Relaxed structures: P63/mmc CuAlO2(11-20) on P63mc AlN(11-20)

1 cell of CuAlO2(11-20) on 2 of AlN(11-20), with [1-100] along [0001]; the film is strained by +1.3% and −4.9% in the plane and +1.3% along its normal. The learned potential PET-MAD placed the film on the substrate, for up to three pairs of terminations. DFT then relaxed up to 6 Å on each side of the interface, with the rest of the substrate held and the rest of the film rigid, and the same atoms of each slab alone.

The strained slab of P63/mmc CuAlO2(11-20) alone (26 Al, 26 Cu and 52 O atoms), relaxed in r2SCAN+rVV10:
104
Lattice="4.9718 0 0 0 10.7442 0 0 0 30.72" pbc="T T F"
O 1.419 3.147 6.648
O 4.376 4.889 6.647
O 4.375 8.519 6.65
O 1.418 10.261 6.648
Cu 1.427 1.332 6.683
Cu 4.367 6.704 6.683
Al 2.897 4.018 6.946
Al 2.896 9.39 6.948
Al 0.411 4.019 8.032
Al 0.41 9.391 8.034
O 3.77 3.101 8.217
O 2.024 4.938 8.215
O 2.023 8.473 8.218
O 3.769 10.31 8.216
Cu 3.742 1.333 8.266
Cu 2.05 6.705 8.266
Cu 1.248 1.334 9.601
O 1.246 3.121 9.585
O 4.548 4.92 9.584
Cu 4.546 6.706 9.601
O 4.547 8.493 9.587
O 1.246 10.292 9.585
Al 2.897 4.02 9.655
Al 2.896 9.392 9.656
Al 0.411 4.021 11.026
Al 0.411 9.393 11.027
Cu 3.73 1.335 11.071
O 3.729 3.12 11.059
O 2.064 4.922 11.059
Cu 2.064 6.707 11.072
O 2.064 8.492 11.061
O 3.729 10.294 11.06
Cu 1.24 1.336 12.487
O 1.238 3.119 12.488
Al 2.897 4.022 12.489
O 4.554 4.925 12.488
Cu 4.554 6.708 12.487
O 4.553 8.491 12.491
Al 2.896 9.395 12.49
O 1.24 10.298 12.489
Cu 3.726 1.336 13.922
O 3.724 3.119 13.924
Al 0.411 4.022 13.924
O 2.068 4.925 13.923
Cu 2.069 6.708 13.923
O 2.067 8.491 13.926
Al 0.41 9.395 13.925
O 3.726 10.298 13.925
Cu 1.24 1.336 15.357
O 1.238 3.119 15.359
Al 2.897 4.022 15.36
O 4.554 4.925 15.359
Cu 4.554 6.708 15.358
O 4.553 8.491 15.361
Al 2.896 9.395 15.36
O 1.24 10.298 15.36
Cu 3.726 1.336 16.793
O 3.724 3.119 16.795
Al 0.411 4.022 16.795
O 2.068 4.925 16.794
Cu 2.069 6.708 16.793
O 2.067 8.491 16.797
Al 0.41 9.395 16.796
O 3.726 10.298 16.796
Cu 1.24 1.336 18.228
O 1.238 3.119 18.23
Al 2.897 4.022 18.231
O 4.554 4.925 18.23
Cu 4.554 6.708 18.229
O 4.553 8.491 18.232
Al 2.896 9.395 18.231
O 1.24 10.298 18.231
Cu 3.732 1.336 19.651
O 3.728 3.12 19.653
Al 0.411 4.022 19.694
O 2.065 4.924 19.653
Cu 2.066 6.708 19.651
O 2.064 8.493 19.655
Al 0.41 9.395 19.695
O 3.728 10.296 19.655
Cu 1.246 1.335 21.105
O 1.246 3.121 21.126
Al 2.896 4.022 21.061
O 4.546 4.92 21.127
Cu 4.549 6.707 21.106
O 4.546 8.494 21.127
Al 2.896 9.394 21.062
O 1.247 10.293 21.128
Cu 3.751 1.334 22.467
O 3.771 3.1 22.498
O 2.022 4.939 22.502
Cu 2.041 6.706 22.466
O 2.022 8.473 22.5
O 3.772 10.311 22.504
Al 0.411 4.02 22.686
Al 0.409 9.391 22.687
Al 2.897 4.017 23.772
Al 2.896 9.39 23.773
Cu 1.441 1.329 24.045
Cu 4.357 6.702 24.043
O 1.418 3.143 24.064
O 4.378 4.887 24.07
O 4.377 8.517 24.066
O 1.416 10.258 24.073
